Relaxed structures from a DFT study of Os on Ru's site at the prismatic ⟨a⟩ edge dislocation in Ru (P63/mmc)

They can include metastable forms and reference structures, such as a clean host or a free molecule. Learned potentials proposed many of the starting structures, and made any amorphous part.

The defect in the dipole's cell (OsRu647), relaxed in PBEsol with the first 426 atoms held:
648
Lattice="36.5623 0 0 1.2785 27.9945 0 0 0 8.4954" pbc="T T T"
Ru 33.139 1.44 0.001
Ru 16.396 1.511 0.001
Ru 13.59 1.647 0.001
Ru 35.95 1.571 0.001
Ru 2.203 1.706 0.001
Ru 5.069 1.844 0.001
Ru 10.767 1.772 0.001
Ru 7.897 1.909 0.001
Ru 20.654 3.629 0.001
Ru 28.887 3.576 0.001
Ru 17.89 3.741 0.001
Ru 31.65 3.666 0.001
Ru 34.426 3.784 0.001
Ru 0.657 3.914 0.001
Ru 15.121 3.865 0.001
Ru 12.313 3.998 0.001
Ru 3.474 4.056 0.001
Ru 9.509 4.143 0.001
Ru 6.395 4.243 0.001
Ru 22.066 5.915 0.001
Ru 24.777 5.869 0.001
Ru 27.488 5.876 0.001
Ru 30.207 5.932 0.001
Ru 19.352 6 0.001
Ru 32.933 6.026 0.001
Ru 16.627 6.112 0.001
Ru 35.669 6.143 0.001
Ru 13.882 6.231 0.001
Ru 1.887 6.271 0.001
Ru 4.671 6.44 0
Ru 8.126 6.424 0.002
Ru 11.076 6.373 0.001
Ru 23.445 8.224 0.001
Ru 26.122 8.202 0.002
Ru 28.802 8.229 0.001
Ru 20.774 8.295 0.001
Ru 31.477 8.304 0.001
Ru 18.115 8.397 0.001
Ru 34.137 8.417 0.001
Ru 15.479 8.521 0.001
Ru 36.764 8.554 0.001
Ru 2.775 8.739 0.001
Ru 12.884 8.674 0.001
Ru 5.314 8.927 0
Ru 10.343 8.872 0.001
Ru 7.816 8.973 0
Ru 24.787 10.545 0.002
Ru 27.44 10.544 0.001
Ru 22.142 10.601 0.001
Ru 30.089 10.6 0.002
Ru 19.509 10.702 0.001
Ru 32.725 10.705 0.001
Ru 16.89 10.828 0.001
Ru 35.343 10.842 0.001
Ru 1.378 11.002 0.001
Ru 14.286 10.968 0.001
Ru 11.699 11.111 0
Ru 3.963 11.15 0
Ru 9.12 11.232 0
Ru 6.54 11.268 0
Ru 18.256 13.143 0.001
Ru 33.964 13.14 0.001
Ru 15.657 13.281 0.001
Ru 36.562 13.297 0.001
Ru 2.6 13.446 0.001
Ru 13.059 13.422 0.001
Ru 10.453 13.534 0
Ru 5.211 13.555 0
Ru 7.834 13.588 0
Ru 17.01 15.596 0.001
Ru 35.2 15.591 0.001
Ru 1.245 15.732 0.001
Ru 14.404 15.726 0.001
Ru 3.868 15.844 0.001
Ru 11.784 15.834 0.001
Ru 6.508 15.903 0
Ru 9.151 15.898 0
Ru 15.769 18.034 0.001
Ru 36.43 18.025 0.001
Ru 2.503 18.141 0.001
Ru 13.133 18.141 0.001
Ru 5.159 18.216 0.001
Ru 7.822 18.243 0
Ru 10.483 18.217 0.001
Ru 1.092 20.422 0.001
Ru 14.523 20.439 0.001
Ru 3.776 20.514 0.001
Ru 11.845 20.524 0.001
Ru 6.469 20.566 0.001
Ru 9.158 20.57 0.001
Ru 2.343 22.786 0.001
Ru 13.249 22.813 0.001
Ru 5.077 22.868 0.001
Ru 7.804 22.904 0.001
Ru 10.526 22.884 0.001
Ru 37.432 25.022 0.001
Ru 3.651 25.136 0.001
Ru 14.694 25.067 0.001
Ru 6.417 25.216 0.001
Ru 9.171 25.229 0.001
Ru 11.925 25.176 0.001
Ru 35.924 27.229 0.001
Ru 16.175 27.292 0.001
Ru 2.173 27.36 0.001
Ru 13.38 27.418 0.001
Ru 4.981 27.483 0.001
Ru 10.567 27.534 0.001
Ru 7.786 27.562 0.001
Ru 14.957 0.839 2.125
Ru 34.579 0.771 2.125
Ru 0.827 0.902 2.125
Ru 3.659 1.037 2.125
Ru 12.157 0.965 2.125
Ru 6.496 1.134 2.125
Ru 9.307 1.102 2.125
Ru 19.245 2.928 2.125
Ru 30.288 2.863 2.125
Ru 16.472 3.05 2.125
Ru 33.07 2.978 2.125
Ru 35.86 3.106 2.125
Ru 2.108 3.243 2.125
Ru 13.678 3.187 2.125
Ru 10.872 3.315 2.124
Ru 4.968 3.399 2.125
Ru 7.934 3.515 2.124
Ru 23.413 5.112 2.125
Ru 26.134 5.093 2.125
Ru 28.861 5.13 2.125
Ru 20.689 5.183 2.125
Ru 31.595 5.213 2.125
Ru 17.957 5.288 2.125
Ru 34.339 5.323 2.125
Ru 0.541 5.446 2.125
Ru 15.217 5.404 2.125
Ru 12.43 5.527 2.125
Ru 3.346 5.568 2.125
Ru 6.318 5.638 2.125
Ru 9.603 5.611 2.124
Ru 24.779 7.427 2.125
Ru 27.469 7.432 2.125
Ru 22.092 7.472 2.125
Ru 30.161 7.484 2.125
Ru 19.414 7.556 2.125
Ru 32.845 7.577 2.125
Ru 16.748 7.666 2.125
Ru 35.508 7.695 2.125
Ru 1.57 7.84 2.125
Ru 14.112 7.795 2.125
Ru 4.108 8.04 2.125
Ru 6.596 8.019 2.122
Ru 11.534 7.96 2.124
Ru 9.025 8.075 2.125
Ru 23.453 9.779 2.125
Ru 26.115 9.755 2.125
Ru 28.778 9.782 2.125
Ru 20.803 9.855 2.125
Ru 31.433 9.858 2.125
Ru 18.169 9.961 2.125
Ru 34.069 9.974 2.125
Ru 15.552 10.085 2.125
Ru 36.681 10.11 2.125
Ru 12.957 10.219 2.124
Ru 2.706 10.267 2.124
Ru 5.28 10.43 2.124
Ru 10.38 10.374 2.124
Ru 7.823 10.495 2.124
Ru 19.533 12.269 2.125
Ru 32.691 12.267 2.125
Ru 16.926 12.399 2.125
Ru 35.298 12.409 2.125
Ru 14.328 12.541 2.125
Ru 1.331 12.571 2.125
Ru 3.927 12.704 2.124
Ru 11.735 12.678 2.124
Ru 6.529 12.803 2.124
Ru 9.135 12.777 2.124
Ru 33.936 14.703 2.125
Ru 15.679 14.852 2.125
Ru 36.534 14.86 2.125
Ru 2.579 14.997 2.124
Ru 13.073 14.981 2.124
Ru 5.198 15.096 2.124
Ru 7.83 15.126 2.124
Ru 10.457 15.081 2.124
Ru 1.212 17.295 2.125
Ru 14.427 17.294 2.125
Ru 3.847 17.399 2.124
Ru 11.796 17.395 2.124
Ru 6.497 17.454 2.124
Ru 9.149 17.451 2.124
Ru 36.362 19.583 2.125
Ru 2.46 19.695 2.125
Ru 13.163 19.7 2.124
Ru 5.136 19.769 2.124
Ru 7.815 19.795 2.124
Ru 10.493 19.772 2.124
Ru 1.005 21.973 2.125
Ru 14.585 21.995 2.125
Ru 3.73 22.066 2.125
Ru 6.45 22.121 2.124
Ru 9.16 22.127 2.124
Ru 11.872 22.081 2.124
Ru 2.289 24.333 2.125
Ru 5.052 24.422 2.124
Ru 10.537 24.442 2.125
Ru 13.284 24.367 2.125
Ru 7.796 24.463 2.124
Ru 14.748 26.611 2.125
Ru 37.363 26.559 2.125
Ru 3.606 26.682 2.125
Ru 11.949 26.733 2.125
Ru 6.4 26.777 2.125
Ru 9.174 26.795 2.124
Ru 33.139 1.44 4.249
Ru 16.396 1.511 4.249
Ru 13.59 1.647 4.249
Ru 35.95 1.571 4.249
Ru 2.203 1.706 4.249
Ru 5.069 1.844 4.248
Ru 10.767 1.772 4.249
Ru 7.897 1.909 4.248
Ru 20.654 3.629 4.249
Ru 28.887 3.576 4.249
Ru 17.89 3.741 4.249
Ru 31.65 3.666 4.249
Ru 34.426 3.784 4.249
Ru 0.657 3.914 4.249
Ru 15.121 3.864 4.249
Ru 12.313 3.998 4.249
Ru 3.474 4.056 4.248
Ru 9.509 4.143 4.249
Ru 6.395 4.243 4.249
Ru 22.066 5.915 4.249
Ru 24.777 5.869 4.249
Ru 27.488 5.876 4.249
Ru 30.207 5.932 4.249
Ru 19.352 6 4.249
Ru 32.933 6.026 4.249
Ru 16.627 6.112 4.249
Ru 35.669 6.143 4.249
Ru 13.882 6.231 4.248
Ru 1.887 6.271 4.248
Ru 4.671 6.439 4.248
Ru 8.126 6.424 4.25
Ru 11.076 6.373 4.249
Ru 23.445 8.224 4.249
Ru 26.122 8.202 4.249
Ru 28.802 8.229 4.249
Ru 20.774 8.295 4.249
Ru 31.477 8.304 4.249
Ru 18.115 8.397 4.249
Ru 34.137 8.417 4.249
Ru 15.479 8.521 4.249
Ru 36.764 8.554 4.249
Ru 2.775 8.739 4.248
Ru 12.884 8.674 4.248
Ru 5.314 8.927 4.248
Ru 10.343 8.872 4.249
Ru 7.816 8.973 4.247
Ru 24.787 10.545 4.249
Ru 27.44 10.544 4.249
Ru 22.142 10.601 4.249
Ru 30.089 10.6 4.249
Ru 19.509 10.702 4.249
Ru 32.725 10.705 4.249
Ru 16.89 10.828 4.249
Ru 35.343 10.842 4.249
Ru 1.378 11.002 4.248
Ru 14.286 10.968 4.249
Ru 11.699 11.111 4.248
Ru 3.963 11.15 4.248
Ru 9.12 11.232 4.248
Ru 6.54 11.268 4.248
Ru 18.256 13.143 4.249
Ru 33.964 13.14 4.249
Ru 15.657 13.281 4.249
Ru 36.562 13.297 4.249
Ru 2.6 13.446 4.248
Ru 13.059 13.422 4.248
Ru 10.453 13.534 4.248
Ru 5.211 13.555 4.248
Ru 7.834 13.588 4.248
Ru 17.01 15.596 4.249
Ru 35.2 15.591 4.249
Ru 1.245 15.732 4.248
Ru 14.404 15.726 4.248
Ru 3.868 15.844 4.248
Ru 11.784 15.834 4.248
Ru 6.508 15.903 4.248
Ru 9.151 15.898 4.248
Ru 15.769 18.034 4.249
Ru 36.43 18.025 4.249
Ru 2.503 18.141 4.248
Ru 13.133 18.141 4.248
Ru 5.159 18.216 4.248
Ru 7.822 18.243 4.248
Ru 10.483 18.217 4.248
Ru 1.092 20.422 4.249
Ru 14.523 20.439 4.248
Ru 3.776 20.514 4.248
Ru 11.845 20.524 4.248
Ru 6.469 20.566 4.248
Ru 9.158 20.57 4.248
Ru 2.343 22.786 4.249
Ru 13.249 22.813 4.248
Ru 5.077 22.868 4.248
Ru 7.804 22.904 4.248
Ru 10.526 22.884 4.248
Ru 37.432 25.022 4.249
Ru 3.651 25.136 4.249
Ru 14.694 25.067 4.249
Ru 6.417 25.216 4.248
Ru 9.171 25.229 4.248
Ru 11.925 25.176 4.248
Ru 35.924 27.229 4.249
Ru 16.175 27.292 4.249
Ru 2.173 27.36 4.249
Ru 13.38 27.418 4.249
Ru 4.981 27.483 4.249
Ru 10.567 27.534 4.248
Ru 7.786 27.562 4.248
Ru 14.957 0.839 6.372
Ru 34.579 0.771 6.373
Ru 0.827 0.902 6.372
Ru 3.659 1.037 6.372
Ru 12.157 0.965 6.373
Ru 6.496 1.134 6.372
Ru 9.307 1.102 6.372
Ru 19.245 2.928 6.373
Ru 30.288 2.863 6.373
Ru 16.472 3.05 6.373
Ru 33.07 2.978 6.373
Ru 35.86 3.106 6.372
Ru 2.108 3.243 6.372
Ru 13.678 3.187 6.373
Ru 10.872 3.315 6.372
Ru 4.968 3.399 6.372
Ru 7.934 3.515 6.372
Ru 23.413 5.112 6.373
Ru 26.134 5.093 6.373
Ru 28.861 5.13 6.373
Ru 20.689 5.183 6.373
Ru 31.595 5.213 6.373
Ru 17.957 5.288 6.373
Ru 34.339 5.323 6.372
Ru 0.541 5.446 6.372
Ru 15.217 5.404 6.373
Ru 12.43 5.527 6.373
Ru 3.346 5.568 6.373
Ru 6.318 5.638 6.373
Ru 9.602 5.611 6.372
Ru 24.779 7.427 6.373
Ru 27.469 7.432 6.373
Ru 22.092 7.472 6.373
Ru 30.161 7.484 6.373
Ru 19.414 7.556 6.373
Ru 32.845 7.577 6.372
Ru 16.748 7.666 6.373
Ru 35.508 7.695 6.373
Ru 1.57 7.84 6.373
Ru 14.112 7.795 6.372
Ru 4.108 8.04 6.372
Ru 6.596 8.019 6.37
Ru 11.534 7.96 6.372
Ru 9.025 8.075 6.372
Ru 23.453 9.779 6.373
Ru 26.115 9.755 6.373
Ru 28.778 9.782 6.373
Ru 20.803 9.855 6.373
Ru 31.433 9.858 6.373
Ru 18.169 9.961 6.373
Ru 34.069 9.974 6.373
Ru 15.552 10.085 6.372
Ru 36.681 10.11 6.372
Ru 12.957 10.219 6.372
Ru 2.706 10.267 6.372
Ru 5.28 10.43 6.371
Ru 10.38 10.374 6.372
Ru 7.823 10.495 6.371
Ru 19.533 12.269 6.373
Ru 32.691 12.267 6.373
Ru 16.926 12.399 6.372
Ru 35.298 12.409 6.372
Ru 14.328 12.541 6.372
Ru 1.331 12.571 6.372
Ru 3.927 12.704 6.372
Ru 11.735 12.678 6.372
Ru 6.529 12.803 6.371
Ru 9.135 12.777 6.371
Ru 33.936 14.703 6.373
Ru 15.679 14.852 6.372
Ru 36.534 14.86 6.372
Ru 2.579 14.997 6.372
Ru 13.073 14.981 6.372
Ru 5.198 15.096 6.371
Ru 7.83 15.126 6.372
Ru 10.457 15.081 6.371
Ru 1.212 17.295 6.372
Ru 14.427 17.294 6.372
Ru 3.847 17.399 6.372
Ru 11.796 17.395 6.372
Ru 6.497 17.454 6.372
Ru 9.149 17.451 6.372
Ru 36.362 19.583 6.372
Ru 2.46 19.695 6.372
Ru 13.163 19.7 6.372
Ru 5.136 19.769 6.372
Ru 7.815 19.795 6.372
Ru 10.493 19.772 6.372
Ru 1.005 21.973 6.372
Ru 14.585 21.995 6.372
Ru 3.73 22.066 6.372
Ru 6.45 22.121 6.372
Ru 9.16 22.127 6.372
Ru 11.872 22.081 6.372
Ru 2.289 24.333 6.372
Ru 5.052 24.422 6.372
Ru 10.537 24.442 6.372
Ru 13.284 24.367 6.372
Ru 7.796 24.463 6.372
Ru 14.748 26.611 6.372
Ru 37.363 26.559 6.372
Ru 3.606 26.682 6.372
Ru 11.949 26.733 6.372
Ru 6.4 26.777 6.372
Ru 9.174 26.795 6.372
Ru 24.764 1.208 0.001
Ru 27.541 1.225 0.001
Ru 21.986 1.269 0.001
Ru 30.331 1.314 0.001
Ru 19.19 1.385 0.001
Ru 26.142 3.536 0.001
Ru 23.401 3.556 0.001
Ru 23.479 12.916 0.002
Ru 26.106 12.87 0.002
Ru 28.739 12.901 0.002
Ru 20.864 13.015 0.002
Ru 31.357 13.001 0.002
Ru 24.802 15.219 0.002
Ru 27.408 15.192 0.002
Ru 22.202 15.317 0.001
Ru 30.011 15.291 0.002
Ru 32.606 15.427 0.001
Ru 19.609 15.454 0.001
Ru 26.117 17.504 0.002
Ru 23.558 17.62 0.002
Ru 28.66 17.562 0.003
Ru 31.232 17.73 0.002
Ru 20.982 17.777 0.001
Ru 18.386 17.91 0.002
Ru 33.818 17.889 0.001
Ru 22.406 20.036 0.003
Ru 27.35 19.978 0.001
Ru 29.832 19.959 0.002
Ru 19.827 20.199 0.001
Ru 32.368 20.156 0.001
Ru 17.191 20.329 0.001
Ru 34.991 20.304 0.001
Ru 24.373 22.402 -0.001
Ru 30.579 22.429 0.001
Ru 21.516 22.468 0
Ru 18.726 22.591 0.001
Ru 33.388 22.552 0.001
Ru 15.983 22.707 0.001
Ru 36.159 22.676 0.001
Ru 25.995 24.525 0.008
Ru 23.073 24.68 0
Ru 20.265 24.808 0.001
Ru 31.824 24.753 0.002
Ru 17.469 24.944 0.001
Ru 34.637 24.891 0.001
Ru 24.623 26.908 0.001
Ru 27.445 26.874 0.001
Ru 21.781 27.032 0.002
Ru 30.275 26.958 0.002
Ru 33.11 27.095 0.001
Ru 18.982 27.155 0.001
Ru 26.155 0.442 2.125
Ru 23.366 0.471 2.125
Ru 28.955 0.514 2.125
Ru 20.559 0.58 2.125
Ru 31.765 0.637 2.125
Ru 17.762 0.703 2.125
Ru 22.013 2.824 2.125
Ru 24.768 2.771 2.125
Ru 27.523 2.785 2.125
Ru 24.786 12.099 2.125
Ru 27.43 12.095 2.125
Ru 22.152 12.162 2.125
Ru 30.069 12.154 2.125
Ru 26.103 14.408 2.126
Ru 28.727 14.442 2.126
Ru 23.484 14.462 2.125
Ru 20.877 14.573 2.125
Ru 31.337 14.551 2.125
Ru 18.279 14.714 2.125
Ru 27.398 16.728 2.126
Ru 24.818 16.765 2.126
Ru 29.975 16.845 2.126
Ru 22.239 16.883 2.125
Ru 19.652 17.029 2.125
Ru 32.559 16.997 2.125
Ru 17.048 17.167 2.125
Ru 35.156 17.156 2.125
Ru 26.124 19.021 2.126
Ru 23.596 19.121 2.125
Ru 28.627 19.066 2.126
Ru 21.055 19.321 2.125
Ru 31.166 19.254 2.125
Ru 33.736 19.444 2.125
Ru 18.46 19.473 2.125
Ru 15.823 19.598 2.125
Ru 22.889 21.631 2.125
Ru 25.804 21.562 2.123
Ru 29.218 21.569 2.125
Ru 32.041 21.724 2.125
Ru 20.061 21.763 2.125
Ru 17.315 21.883 2.125
Ru 34.825 21.857 2.125
Ru 27.503 23.763 2.124
Ru 24.448 23.866 2.125
Ru 30.457 23.936 2.125
Ru 21.628 23.994 2.125
Ru 18.822 24.131 2.125
Ru 33.274 24.084 2.125
Ru 36.073 24.215 2.125
Ru 16.05 24.254 2.125
Ru 26.038 26.112 2.125
Ru 23.169 26.227 2.125
Ru 28.866 26.152 2.125
Ru 20.352 26.348 2.125
Ru 31.729 26.29 2.125
Ru 34.55 26.426 2.125
Ru 17.543 26.483 2.125
Ru 24.764 1.208 4.249
Ru 27.541 1.225 4.249
Ru 21.986 1.269 4.249
Ru 30.331 1.314 4.249
Ru 19.19 1.385 4.249
Ru 26.142 3.536 4.249
Ru 23.401 3.556 4.249
Ru 23.479 12.916 4.249
Ru 26.106 12.87 4.249
Ru 28.739 12.901 4.25
Ru 20.863 13.015 4.249
Ru 31.357 13.001 4.249
Ru 24.802 15.219 4.249
Ru 27.408 15.192 4.249
Ru 22.202 15.317 4.249
Ru 30.011 15.291 4.249
Ru 32.606 15.427 4.249
Ru 19.609 15.454 4.249
Ru 23.558 17.62 4.249
Ru 28.66 17.562 4.25
Ru 31.232 17.73 4.249
Ru 20.982 17.777 4.249
Ru 18.386 17.91 4.249
Ru 33.818 17.889 4.249
Ru 22.406 20.036 4.248
Ru 29.832 19.959 4.248
Ru 19.827 20.199 4.249
Ru 32.368 20.156 4.249
Ru 17.191 20.329 4.248
Ru 34.991 20.304 4.249
Ru 30.579 22.429 4.248
Ru 21.516 22.468 4.25
Ru 18.726 22.591 4.248
Ru 33.388 22.552 4.249
Ru 15.983 22.707 4.249
Ru 36.159 22.676 4.249
Ru 25.995 24.524 4.243
Ru 20.265 24.808 4.249
Ru 31.824 24.753 4.249
Ru 17.469 24.944 4.249
Ru 34.637 24.891 4.249
Ru 24.623 26.908 4.249
Ru 27.445 26.874 4.249
Ru 21.781 27.032 4.248
Ru 30.274 26.958 4.249
Ru 33.11 27.095 4.249
Ru 18.982 27.155 4.249
Ru 26.117 17.504 4.25
Ru 24.914 19.917 4.255
Ru 27.35 19.979 4.256
Ru 24.374 22.401 4.252
Ru 27.546 22.375 4.251
Ru 28.945 24.586 4.252
Ru 23.073 24.68 4.25
Ru 26.154 0.443 6.373
Ru 23.366 0.472 6.373
Ru 28.954 0.513 6.373
Ru 20.56 0.579 6.373
Ru 31.765 0.638 6.373
Ru 17.762 0.703 6.372
Ru 22.013 2.824 6.373
Ru 24.768 2.771 6.373
Ru 27.523 2.785 6.373
Ru 24.786 12.098 6.373
Ru 27.43 12.094 6.373
Ru 22.152 12.162 6.373
Ru 30.069 12.154 6.373
Ru 26.103 14.407 6.373
Ru 28.727 14.441 6.373
Ru 23.484 14.461 6.373
Ru 20.878 14.573 6.373
Ru 31.337 14.551 6.373
Ru 18.279 14.714 6.373
Ru 27.4 16.725 6.374
Ru 24.818 16.763 6.373
Ru 29.976 16.845 6.373
Ru 22.239 16.883 6.373
Ru 19.652 17.029 6.373
Ru 32.56 16.996 6.373
Ru 17.048 17.167 6.373
Ru 35.156 17.157 6.373
Ru 26.128 19.017 6.374
Ru 23.593 19.118 6.373
Ru 28.631 19.063 6.374
Ru 21.056 19.323 6.373
Ru 31.167 19.254 6.373
Ru 33.736 19.444 6.373
Ru 18.459 19.473 6.373
Ru 15.823 19.598 6.372
Ru 22.9 21.632 6.373
Os 25.794 21.567 6.373
Ru 29.222 21.567 6.373
Ru 32.04 21.724 6.373
Ru 20.058 21.762 6.373
Ru 17.315 21.884 6.373
Ru 34.826 21.857 6.373
Ru 27.487 23.759 6.372
Ru 24.457 23.871 6.372
Ru 30.46 23.936 6.373
Ru 21.628 23.994 6.372
Ru 18.823 24.131 6.372
Ru 33.274 24.084 6.373
Ru 36.073 24.215 6.373
Ru 16.049 24.254 6.373
Ru 26.04 26.112 6.373
Ru 23.166 26.23 6.372
Ru 28.866 26.155 6.373
Ru 20.352 26.348 6.372
Ru 31.73 26.29 6.373
Ru 34.549 26.426 6.373
Ru 17.543 26.483 6.372
Ru 24.914 19.917 8.49
Ru 27.546 22.375 8.492
Ru 28.945 24.586 8.493
